Relaxed structures from a DFT study of C on Si's site next to a vacancy of N in Si3N4 (P63/m)

They can include metastable forms and reference structures, such as a clean host or a free molecule. Learned potentials proposed many of the starting structures, and made any amorphous part.

A periodic cell (CN95Si71, net moment 1 μB), relaxed in DD-r2SCAN (24.8% exact exchange):
167
Lattice="0 -13.1054 0 11.3496 -6.5527 0 -3.7832 6.5527 11.5686" pbc="T T T"
N 8.584 -15.269 0.723
Si 5.358 -14.622 0.728
Si 9.987 -14.262 0.722
N 5.195 -12.901 0.742
N 8.937 -11.161 0.73
N 1.391 -11.136 0.718
Si -0.19 -10.442 0.702
N 0.021 -8.735 0.717
N 4.808 -8.722 0.716
Si 1.606 -8.059 0.732
Si 9.127 -8.063 0.737
Si 6.19 -7.698 0.731
N 1.393 -6.342 0.73
N 8.977 -6.343 0.715
N 5.147 -4.604 0.731
Si 3.568 -3.898 0.731
N 3.768 -2.187 0.726
N 0.967 -2.149 0.747
Si 2.387 -1.152 0.733
Si 7.375 -10.468 0.832
N 7.547 -8.752 0.817
N 10.357 -17.483 2.153
Si 7.776 -15.763 2.17
N 6.188 -15.083 2.171
N 2.382 -13.305 2.17
N 9.955 -13.322 2.17
Si 5.19 -11.984 2.21
Si 2.236 -11.583 2.163
Si 9.725 -11.612 2.183
N 3.834 -10.917 2.172
Si 4.055 -9.204 2.188
N 2.464 -8.498 2.179
N 9.883 -8.538 2.205
N 6.209 -6.757 2.17
Si 1.343 -5.395 2.177
Si 8.956 -5.385 2.161
Si 5.99 -5.047 2.178
N -0.048 -4.364 2.203
N 2.748 -4.39 2.173
N 7.571 -4.361 2.166
Si 0.141 -2.645 2.191
N 6.677 -11.071 2.347
N 8.582 -15.269 3.618
Si 5.344 -14.659 3.617
Si 9.989 -14.267 3.615
N 5.142 -12.955 3.615
N 8.793 -11.213 3.615
N 1.406 -11.129 3.611
C 7.378 -10.895 3.615
Si -0.183 -10.447 3.606
N 0.024 -8.738 3.61
N 4.944 -8.736 3.613
Si 1.607 -8.058 3.615
Si 8.956 -8.043 3.613
Si 6.412 -7.729 3.615
N 1.386 -6.343 3.62
N 9.005 -6.303 3.61
N 5.144 -4.598 3.62
Si 3.557 -3.911 3.625
N 3.755 -2.205 3.62
N 0.971 -2.139 3.615
Si 2.391 -1.149 3.615
N 6.678 -11.071 4.883
Si 5.191 -11.984 5.02
Si 4.056 -9.204 5.038
N 2.465 -8.498 5.049
Si -1.624 -5.059 5.046
N -0.047 -4.364 5.029
Si 0.141 -2.646 5.038
N -1.466 -1.985 5.022
Si 2.237 -11.583 5.059
N 3.835 -10.917 5.052
N -1.395 -6.77 5.061
N 6.209 -6.757 5.06
Si 1.344 -5.394 5.064
Si 8.955 -5.385 5.059
Si 5.989 -5.046 5.062
N 2.748 -4.389 5.077
N 7.57 -4.361 5.068
Si 7.775 -2.657 5.065
N 6.186 -1.979 5.064
N 2.383 -0.2 5.059
N -0.993 2.175 5.057
Si 7.377 -10.468 6.397
N 7.548 -8.752 6.414
N 8.581 -15.268 6.514
N 5.196 -12.901 6.488
N 8.939 -11.16 6.498
N 1.393 -11.136 6.503
Si -0.189 -10.442 6.503
N 0.022 -8.735 6.499
N 4.811 -8.723 6.509
Si 1.608 -8.057 6.498
Si 9.128 -8.063 6.489
Si -1.362 -7.709 6.509
Si 6.192 -7.698 6.498
N 1.396 -6.341 6.512
N 8.973 -6.344 6.504
N 5.143 -4.605 6.51
Si 3.565 -3.898 6.524
N 3.766 -2.187 6.517
N 0.967 -2.149 6.482
Si 5.356 -1.517 6.506
Si 2.386 -1.152 6.498
Si 5.167 -11.954 7.929
N 6.562 -10.937 7.876
Si 3.996 -9.217 7.95
Si -1.581 -5.05 7.944
N -0.002 -4.369 7.944
Si 0.191 -2.659 7.941
N -1.391 -1.966 7.939
N -1.004 2.167 7.948
N 3.789 -10.924 7.951
N 2.424 -8.503 7.953
N -1.396 -6.765 7.955
N 6.172 -6.762 7.951
Si 1.375 -5.401 7.965
Si 5.979 -5.044 7.958
N 2.768 -4.383 7.985
N 7.564 -4.369 7.96
Si 7.77 -2.66 7.958
N 6.186 -1.968 7.955
N 2.374 -0.211 7.95
Si -2.405 1.152 7.951
Si 2.206 1.508 7.954
Si 7.359 -10.448 9.35
N 0.001 -8.737 9.398
N 4.797 -8.722 9.399
N 7.566 -8.74 9.37
Si 1.585 -8.061 9.401
Si -1.379 -7.707 9.403
Si 6.191 -7.706 9.396
N 1.409 -6.342 9.416
N -2.415 -4.599 9.385
N 5.145 -4.603 9.412
Si 3.57 -3.895 9.448
N 1.002 -2.166 9.388
N 3.776 -2.185 9.43
Si -2.203 -1.509 9.395
Si 5.359 -1.51 9.402
Si 2.4 -1.153 9.399
N -2.38 0.208 9.399
N 5.196 0.21 9.383
N 1.373 1.957 9.402
Si -0.205 2.659 9.4
N -2.783 4.39 9.41
Si 5.167 -11.952 10.833
N 3.786 -10.923 10.845
N 6.565 -10.937 10.817
Si 3.992 -9.214 10.847
N 2.41 -8.517 10.85
N -1.41 -6.763 10.849
N 6.173 -6.765 10.844
Si -1.582 -5.045 10.836
N 0.002 -4.372 10.84
Si 0.209 -2.664 10.843
N -1.363 -1.952 10.842
N 2.387 -0.21 10.847
Si -2.411 1.151 10.849
N -1.015 2.166 10.846
Si 1.38 -5.401 10.869
Si 5.984 -5.05 10.853
N 2.775 -4.383 10.923
N 7.563 -4.368 10.857
Si 7.756 -2.658 10.857
N 6.172 -1.968 10.856
Si 2.202 1.508 10.851

A periodic cell (CN95Si71, charge +3), relaxed in r2SCAN:
167
Lattice="0 -13.173 0 11.4081 -6.5865 0 -3.8027 6.5865 11.6245" pbc="T T T"
N 8.622 -15.347 0.726
Si 5.4 -14.699 0.73
Si 10.024 -14.334 0.715
N 1.387 -11.197 0.719
N 9.007 -11.195 0.735
Si -0.2 -10.499 0.693
N -0.004 -8.784 0.711
N 4.827 -8.787 0.735
Si 1.583 -8.109 0.711
Si 9.187 -8.09 0.732
Si 6.213 -7.76 0.739
N 1.4 -6.386 0.727
N 8.992 -6.374 0.716
N 5.167 -4.588 0.716
Si 3.573 -3.898 0.719
N 1.043 -2.201 0.716
N 3.805 -2.186 0.734
Si 2.428 -1.15 0.717
N 5.248 -12.961 0.761
Si 7.441 -10.523 0.837
N 7.602 -8.793 0.924
Si 3.979 -9.285 2.149
Si 8.986 -5.387 2.133
N 10.404 -17.59 2.158
Si 7.821 -15.825 2.179
N 6.219 -15.175 2.187
N 2.39 -13.381 2.177
N 9.981 -13.384 2.184
Si 5.176 -12.064 2.226
Si 2.214 -11.659 2.17
Si 9.802 -11.678 2.163
N 3.832 -10.989 2.193
N 2.421 -8.564 2.172
N 10.106 -8.527 2.162
N 6.13 -6.74 2.166
Si 1.374 -5.46 2.184
Si 6.009 -4.979 2.154
N -0.027 -4.416 2.223
N 2.755 -4.409 2.18
N 7.608 -4.374 2.189
Si 0.276 -2.729 2.153
N 6.74 -11.15 2.416
N 8.623 -15.344 3.633
Si 5.374 -14.748 3.635
Si 10.03 -14.342 3.63
N 5.156 -13.035 3.633
N 1.389 -11.201 3.628
C 7.43 -11.174 3.632
N 8.805 -11.238 3.631
Si -0.2 -10.502 3.62
N -0.001 -8.79 3.624
N 4.778 -8.75 3.632
Si 1.586 -8.122 3.633
Si 9.803 -7.813 3.627
Si 5.666 -7.356 3.635
N 1.418 -6.398 3.641
N 9.039 -6.346 3.623
N 5.147 -4.652 3.638
Si 3.55 -3.927 3.644
N 0.998 -2.157 3.632
N 3.78 -2.224 3.639
Si 2.432 -1.147 3.633
N 6.741 -11.152 4.849
Si 5.177 -12.064 5.039
N -0.026 -4.415 5.047
Si 2.215 -11.66 5.086
N 3.834 -10.99 5.066
Si 3.98 -9.286 5.116
N 2.423 -8.563 5.093
N -1.427 -6.797 5.074
N 6.127 -6.739 5.105
Si 1.375 -5.459 5.099
Si 8.984 -5.388 5.113
Si -1.606 -5.091 5.1
Si 6.007 -4.979 5.122
N 2.755 -4.406 5.11
N 7.606 -4.374 5.076
Si 0.275 -2.728 5.109
Si 7.82 -2.652 5.087
N 6.217 -2.004 5.085
N -1.303 -1.941 5.094
N 2.392 -0.208 5.089
N -1.005 2.168 5.078
N 7.601 -8.795 6.342
Si 7.442 -10.524 6.429
N 8.618 -15.345 6.54
N 5.249 -12.962 6.504
N 1.39 -11.198 6.535
N 9.009 -11.192 6.528
Si -0.199 -10.499 6.54
N -0.003 -8.783 6.529
N 4.83 -8.791 6.529
Si 9.186 -8.091 6.523
Si 6.212 -7.761 6.529
Si -1.384 -7.747 6.543
N 8.985 -6.377 6.528
N 1.043 -2.199 6.548
Si 5.399 -1.527 6.542
Si 1.585 -8.107 6.555
N 1.405 -6.382 6.558
N 5.162 -4.59 6.561
Si 3.57 -3.896 6.575
N 3.803 -2.185 6.552
Si 2.428 -1.149 6.551
N 6.605 -10.985 7.891
Si 5.198 -12.011 7.959
N 3.81 -10.982 7.979
Si 4.009 -9.268 8.001
N 2.432 -8.554 7.998
N -1.409 -6.793 7.987
N 6.199 -6.805 7.969
Si 1.388 -5.429 8.018
Si -1.578 -5.074 7.997
Si 6.006 -5.07 8.003
N 0.003 -4.39 7.986
N 2.782 -4.399 8.038
N 7.598 -4.394 7.99
Si 0.207 -2.676 7.996
Si 7.809 -2.674 7.995
N -1.387 -1.97 7.963
N 6.224 -1.974 7.996
N 2.398 -0.208 8.001
Si -2.424 1.161 7.999
Si 2.216 1.517 7.995
N -1.016 2.17 7.984
Si 7.399 -10.5 9.389
N 0.002 -8.782 9.441
N 4.825 -8.771 9.443
N 7.605 -8.783 9.388
Si -1.383 -7.746 9.442
Si 6.222 -7.747 9.435
N -2.426 -4.615 9.43
N 1.012 -2.171 9.446
Si -2.212 -1.517 9.431
Si 5.395 -1.513 9.448
N -2.397 0.204 9.442
N 5.228 0.214 9.417
N 1.376 1.961 9.445
Si -0.207 2.673 9.441
N -2.792 4.413 9.444
Si 1.594 -8.101 9.455
N 1.425 -6.371 9.475
N 5.171 -4.628 9.459
Si 3.593 -3.909 9.503
N 3.803 -2.192 9.504
Si 2.418 -1.155 9.456
Si 5.187 -12.009 10.866
N 3.801 -10.98 10.9
N 6.594 -10.997 10.859
Si 4.01 -9.262 10.896
N 2.429 -8.556 10.905
N -1.41 -6.791 10.894
N 6.198 -6.797 10.892
Si 1.394 -5.424 10.929
Si -1.59 -5.068 10.886
Si 6.026 -5.076 10.891
N 0.004 -4.394 10.905
N 7.607 -4.392 10.909
Si 0.204 -2.68 10.889
Si 7.812 -2.677 10.891
N -1.377 -1.971 10.888
N 6.217 -1.971 10.917
N 2.401 -0.217 10.925
Si -2.418 1.154 10.896
Si 2.209 1.518 10.896
N -1.021 2.176 10.894
N 2.798 -4.393 11.001

A periodic cell (CN95Si71, charge +1), relaxed in r2SCAN:
167
Lattice="0 -13.173 0 11.4081 -6.5865 0 -3.8027 6.5865 11.6245" pbc="T T T"
N 8.627 -15.349 0.727
Si 5.391 -14.702 0.733
Si 10.032 -14.336 0.722
N 1.394 -11.191 0.723
N 8.992 -11.226 0.725
Si -0.196 -10.495 0.706
N 0.015 -8.777 0.725
N 4.836 -8.776 0.722
Si 1.61 -8.098 0.734
Si 9.176 -8.108 0.741
Si 6.22 -7.741 0.736
N 1.395 -6.374 0.735
N 9.02 -6.383 0.718
N 5.173 -4.63 0.735
Si 3.589 -3.917 0.733
N 3.792 -2.195 0.731
Si 2.403 -1.157 0.736
N 5.24 -12.962 0.758
Si 7.436 -10.531 0.819
N 7.583 -8.812 0.838
N 0.975 -2.157 0.751
N 10.407 -17.576 2.163
Si 7.817 -15.85 2.18
N 6.224 -15.162 2.184
N 2.402 -13.37 2.182
N 9.987 -13.383 2.187
Si 5.172 -12.057 2.227
Si 9.801 -11.672 2.16
Si 2.235 -11.642 2.174
N 3.847 -10.965 2.187
Si 4.065 -9.241 2.198
N 9.936 -8.592 2.216
N 2.471 -8.538 2.19
N 6.239 -6.795 2.18
Si 1.359 -5.424 2.188
Si 8.999 -5.416 2.169
Si 6.019 -5.074 2.187
N -0.045 -4.381 2.222
N 2.762 -4.411 2.183
N 7.609 -4.388 2.177
Si 0.151 -2.65 2.201
N 6.744 -11.16 2.411
N 8.626 -15.349 3.635
Si 5.371 -14.751 3.634
Si 10.037 -14.346 3.632
N 5.157 -13.032 3.632
N 8.8 -11.26 3.632
N 1.408 -11.184 3.63
C 7.429 -11.182 3.632
Si -0.191 -10.501 3.623
N 0.019 -8.782 3.627
N 4.966 -8.788 3.63
Si 1.61 -8.097 3.633
Si 9.016 -8.08 3.631
Si 6.432 -7.764 3.632
N 1.388 -6.375 3.639
N 9.049 -6.34 3.627
N 5.169 -4.624 3.636
Si 3.575 -3.933 3.642
N 3.774 -2.219 3.638
N 0.979 -2.143 3.633
Si 2.408 -1.153 3.634
N 6.744 -11.16 4.854
Si 5.173 -12.058 5.038
N -0.044 -4.381 5.047
N -1.471 -2.006 5.046
Si 2.237 -11.641 5.086
N 3.849 -10.966 5.072
Si 4.066 -9.241 5.063
N 2.473 -8.537 5.074
N -1.421 -6.796 5.078
N 6.239 -6.794 5.084
Si 1.359 -5.424 5.09
Si 8.999 -5.416 5.085
Si -1.606 -5.086 5.103
Si 6.018 -5.073 5.085
N 2.762 -4.41 5.102
N 7.608 -4.388 5.091
Si 0.151 -2.651 5.064
Si 7.817 -2.677 5.089
N 6.222 -1.991 5.086
N 2.403 -0.197 5.086
N -1.001 2.183 5.082
Si 7.437 -10.531 6.446
N 7.584 -8.812 6.428
N 8.623 -15.346 6.544
N 5.241 -12.963 6.507
N 1.397 -11.191 6.536
N 8.993 -11.224 6.539
Si -0.194 -10.495 6.535
N 0.017 -8.776 6.524
N 4.839 -8.778 6.537
Si 1.611 -8.097 6.531
Si 9.177 -8.108 6.52
Si -1.376 -7.75 6.542
Si 6.221 -7.742 6.527
N 1.398 -6.372 6.544
N 9.017 -6.384 6.534
N 5.168 -4.631 6.539
N 0.975 -2.158 6.515
N 3.79 -2.195 6.549
Si 5.389 -1.53 6.536
Si 2.402 -1.157 6.533
Si 3.585 -3.917 6.557
N 6.601 -11.001 7.908
Si 5.192 -12.018 7.966
N 3.809 -10.984 7.984
Si 4.015 -9.267 7.988
N 2.438 -8.546 7.99
N -1.404 -6.801 7.995
N 6.205 -6.802 7.985
Si 1.385 -5.429 8.006
Si -1.58 -5.081 8
Si 6.011 -5.075 7.99
N 0 -4.391 7.983
N 2.783 -4.405 8.025
N 7.603 -4.394 7.997
Si 0.193 -2.672 7.981
Si 7.811 -2.676 7.997
N -1.401 -1.982 7.976
N 6.22 -1.978 7.993
N 2.391 -0.213 7.99
Si -2.417 1.156 7.99
Si 2.216 1.514 7.995
N -1.011 2.176 7.986
Si 7.397 -10.503 9.4
N 0.003 -8.784 9.442
N 4.822 -8.772 9.443
N 7.605 -8.788 9.411
Si 1.595 -8.104 9.447
Si 6.222 -7.751 9.438
N -2.428 -4.624 9.435
N 1.007 -2.177 9.436
Si -2.214 -1.517 9.44
Si 5.388 -1.519 9.447
Si 2.412 -1.16 9.446
N -2.391 0.207 9.445
N 5.226 0.209 9.425
N 1.38 1.963 9.449
Si -0.205 2.671 9.445
Si -1.384 -7.75 9.451
N 1.419 -6.375 9.465
N 5.172 -4.63 9.451
Si 3.591 -3.915 9.49
N 3.796 -2.198 9.481
N -2.797 4.414 9.456
Si 5.192 -12.018 10.884
N 3.805 -10.982 10.898
N 6.597 -10.996 10.869
Si 4.012 -9.265 10.899
N 2.426 -8.559 10.903
N -1.413 -6.798 10.903
N 6.202 -6.802 10.894
Si 1.387 -5.43 10.923
Si -1.59 -5.073 10.893
Si 6.024 -5.081 10.887
N 0.003 -4.396 10.898
N 7.605 -4.391 10.911
Si 0.208 -2.678 10.896
Si 7.798 -2.671 10.909
N -1.372 -1.963 10.897
N 6.202 -1.984 10.91
N 2.403 -0.216 10.903
Si -2.418 1.156 10.9
Si 2.213 1.513 10.905
N -1.019 2.178 10.899
N 2.795 -4.412 10.982

A periodic cell (CN95Si71, net moment 1 μB), relaxed in r2SCAN:
167
Lattice="0 -13.173 0 11.4081 -6.5865 0 -3.8027 6.5865 11.6245" pbc="T T T"
N 8.628 -15.348 0.726
Si 5.386 -14.698 0.731
Si 10.038 -14.335 0.725
N 5.221 -12.968 0.746
N 1.397 -11.194 0.722
N 8.983 -11.218 0.734
Si -0.192 -10.496 0.706
N 0.021 -8.78 0.72
N 4.833 -8.767 0.719
Si 1.614 -8.1 0.735
Si 9.175 -8.104 0.741
Si 6.222 -7.738 0.734
N 1.401 -6.375 0.734
N 9.024 -6.376 0.718
N 5.173 -4.628 0.734
Si 3.586 -3.919 0.734
N 3.788 -2.198 0.729
Si 2.4 -1.158 0.736
Si 7.414 -10.522 0.836
N 7.587 -8.796 0.822
N 0.973 -2.159 0.751
N 10.411 -17.573 2.163
Si 7.816 -15.844 2.181
N 6.22 -15.161 2.181
N 2.394 -13.373 2.181
N 10.005 -13.39 2.18
Si 5.216 -12.046 2.22
Si 9.776 -11.671 2.194
Si 2.246 -11.643 2.173
N 3.853 -10.973 2.183
Si 4.075 -9.252 2.198
N 9.937 -8.581 2.215
N 2.476 -8.542 2.19
N 6.239 -6.792 2.18
Si 1.351 -5.423 2.188
Si 9.002 -5.412 2.171
Si 6.021 -5.073 2.188
N -0.047 -4.386 2.213
N 2.763 -4.414 2.184
N 7.61 -4.384 2.177
Si 0.143 -2.659 2.202
N 6.711 -11.128 2.359
N 8.626 -15.347 3.635
Si 5.372 -14.735 3.635
Si 10.04 -14.34 3.633
N 5.168 -13.022 3.632
N 8.839 -11.265 3.632
N 1.412 -11.186 3.628
C 7.414 -10.95 3.632
Si -0.184 -10.5 3.623
N 0.023 -8.783 3.627
N 4.966 -8.779 3.63
Si 1.615 -8.099 3.632
Si 9.003 -8.085 3.631
Si 6.445 -7.77 3.632
N 1.394 -6.376 3.638
N 9.055 -6.335 3.627
N 5.17 -4.622 3.637
Si 3.575 -3.931 3.642
N 3.775 -2.216 3.637
N 0.977 -2.15 3.632
Si 2.404 -1.155 3.633
N 6.712 -11.129 4.906
Si 5.217 -12.046 5.044
N -1.47 -1.994 5.047
Si 2.247 -11.643 5.084
N 3.854 -10.974 5.077
Si 4.076 -9.252 5.063
N 2.477 -8.542 5.074
N -1.404 -6.804 5.085
N 6.238 -6.791 5.085
Si 1.351 -5.423 5.089
Si 9.001 -5.413 5.083
Si -1.632 -5.085 5.07
Si 6.019 -5.073 5.086
N -0.046 -4.386 5.054
N 2.763 -4.412 5.102
N 7.609 -4.384 5.092
Si 0.143 -2.659 5.063
Si 7.815 -2.671 5.089
N 6.219 -1.989 5.089
N 2.394 -0.2 5.084
N -0.998 2.186 5.082
Si 7.415 -10.522 6.429
N 7.588 -8.797 6.444
N 8.625 -15.347 6.545
N 5.223 -12.968 6.519
N 1.399 -11.194 6.534
N 8.984 -11.217 6.529
Si -0.19 -10.496 6.535
N 0.022 -8.78 6.531
N 4.836 -8.768 6.54
Si 1.616 -8.099 6.529
Si 9.176 -8.104 6.52
Si -1.37 -7.749 6.54
Si 6.223 -7.737 6.529
N 1.403 -6.374 6.544
N 9.021 -6.377 6.535
N 5.169 -4.629 6.542
N 0.973 -2.16 6.514
N 3.786 -2.198 6.549
Si 5.384 -1.525 6.538
Si 2.399 -1.158 6.53
Si 3.584 -3.919 6.556
N 6.596 -10.995 7.915
Si 5.193 -12.016 7.967
N 3.808 -10.981 7.989
Si 4.017 -9.264 7.988
N 2.438 -8.547 7.992
N -1.404 -6.799 7.993
N 6.203 -6.797 7.989
Si 1.382 -5.429 8.004
Si -1.59 -5.076 7.982
Si 6.01 -5.071 7.997
N -0.002 -4.391 7.982
N 2.782 -4.406 8.024
N 7.603 -4.392 7.998
Si 0.192 -2.673 7.979
Si 7.81 -2.674 7.997
N -1.398 -1.976 7.978
N 6.219 -1.978 7.994
N 2.386 -0.212 7.989
Si -2.417 1.158 7.99
Si 2.217 1.516 7.993
N -1.01 2.177 7.986
Si 7.396 -10.502 9.395
N 0.001 -8.782 9.444
N 4.822 -8.767 9.445
N 7.605 -8.785 9.415
Si 1.594 -8.102 9.447
Si -1.386 -7.747 9.449
Si 6.223 -7.746 9.441
N -2.428 -4.623 9.43
N 1.008 -2.177 9.434
Si -2.214 -1.516 9.44
Si 5.387 -1.517 9.448
Si 2.412 -1.159 9.444
N -2.392 0.209 9.445
N 5.224 0.211 9.428
N 1.379 1.966 9.447
Si -0.206 2.673 9.446
N 1.417 -6.375 9.461
N 5.171 -4.627 9.457
Si 3.588 -3.915 9.493
N 3.795 -2.196 9.476
N -2.797 4.413 9.456
Si 5.193 -12.014 10.886
N 3.805 -10.979 10.898
N 6.599 -10.994 10.869
Si 4.012 -9.262 10.9
N 2.424 -8.561 10.902
N -1.418 -6.798 10.902
N 6.204 -6.799 10.897
Si 1.387 -5.429 10.922
Si -1.59 -5.071 10.888
Si 6.014 -5.076 10.905
N 0.001 -4.394 10.893
N 7.602 -4.391 10.91
Si 0.21 -2.678 10.895
Si 7.796 -2.672 10.91
N -1.37 -1.962 10.895
N 6.205 -1.978 10.909
N 2.399 -0.211 10.899
Si -2.423 1.156 10.901
Si 2.213 1.516 10.904
N -1.02 2.177 10.899
N 2.789 -4.406 10.975
